Relaxed structures from a DFT study of In on Ta's site in TaN (P-6m2)

They can include metastable forms and reference structures, such as a clean host or a free molecule. Learned potentials proposed many of the starting structures, and made any amorphous part.

A periodic cell (InN48Ta47), relaxed in PBEsol:
96
Lattice="0 -10.1294 0 -8.7723 5.0647 0 0 0 -11.4834" pbc="T T T"
N -2.916 -8.444 -10.048
N -0.002 -8.434 -10.048
N -4.391 -5.912 -10.049
N -1.468 -5.915 -10.048
N -5.846 -3.369 -10.048
N -2.932 -3.379 -10.048
N -4.38 -0.85 -10.048
N -7.31 -0.839 -10.049
N -1.457 -0.847 -10.049
N -7.31 -5.826 -9.939
N -0.072 -3.418 -9.939
N -5.776 1.646 -9.939
Ta -1.462 -7.597 -8.612
Ta -8.768 -5.055 -8.606
Ta -5.852 -5.055 -8.606
Ta -2.929 -5.068 -8.611
Ta -0.01 -5.067 -8.606
Ta -7.31 -2.527 -8.611
Ta -4.386 -2.533 -8.612
Ta -1.468 -2.541 -8.606
Ta -5.838 -0.002 -8.606
Ta -2.919 -0.003 -8.611
Ta -7.31 2.532 -8.597
Ta -4.379 2.524 -8.606
N 0 -8.438 -7.173
N -7.31 -5.905 -7.17
N -4.385 -5.908 -7.17
N -1.465 -5.911 -7.172
N -5.848 -3.373 -7.173
N -2.927 -3.378 -7.173
N -0.003 -3.379 -7.17
N -7.31 -0.846 -7.17
N -4.383 -0.847 -7.173
N -1.463 -0.844 -7.17
N -5.844 1.686 -7.17
N -2.921 1.687 -7.173
Ta -4.384 -7.596 -5.743
Ta -1.462 -7.597 -5.743
Ta -5.846 -5.064 -5.742
Ta -2.924 -5.065 -5.743
Ta 0 -5.067 -5.742
Ta -7.31 -2.532 -5.743
Ta -4.386 -2.533 -5.743
Ta -1.464 -2.531 -5.743
Ta -5.848 -0.002 -5.742
Ta -2.923 -0.001 -5.743
Ta -0.002 0.001 -5.743
Ta -7.31 2.532 -5.742
N 0 -8.438 -4.313
N -7.31 -5.905 -4.315
N -4.385 -5.908 -4.315
N -1.465 -5.911 -4.313
N -5.847 -3.373 -4.313
N -2.927 -3.378 -4.313
N -0.003 -3.379 -4.315
N -7.31 -0.846 -4.315
N -4.383 -0.847 -4.313
N -1.463 -0.844 -4.315
N -5.844 1.686 -4.315
N -2.921 1.687 -4.313
Ta -1.462 -7.597 -2.873
Ta -8.768 -5.055 -2.879
Ta -5.852 -5.055 -2.879
Ta -2.928 -5.068 -2.874
Ta -0.01 -5.067 -2.879
Ta -7.31 -2.527 -2.874
Ta -4.386 -2.533 -2.873
Ta -1.468 -2.541 -2.879
Ta -5.838 -0.002 -2.879
Ta -2.919 -0.003 -2.874
Ta -7.31 2.532 -2.888
Ta -4.379 2.524 -2.879
N -7.31 -5.826 -1.546
N -0.072 -3.418 -1.546
N -5.776 1.646 -1.546
N -2.916 -8.444 -1.437
N -0.002 -8.434 -1.437
N -4.391 -5.912 -1.436
N -1.468 -5.915 -1.437
N -5.846 -3.369 -1.437
N -2.932 -3.379 -1.437
N -4.38 -0.85 -1.437
N -7.31 -0.839 -1.436
N -1.457 -0.847 -1.436
Ta -1.462 -7.597 -0.001
Ta -5.855 -5.068 -0.001
Ta -2.93 -5.069 -0.001
Ta 0 -5.057 -0.001
Ta -7.31 -2.525 -0.001
Ta -4.386 -2.533 -0.001
Ta -1.455 -2.537 -0.001
Ta -5.847 0.008 -0.001
Ta -2.918 -0.004 -0.001
In -7.31 2.532 0
Ta -4.392 2.527 -0.001
Ta -8.765 5.061 -0.001
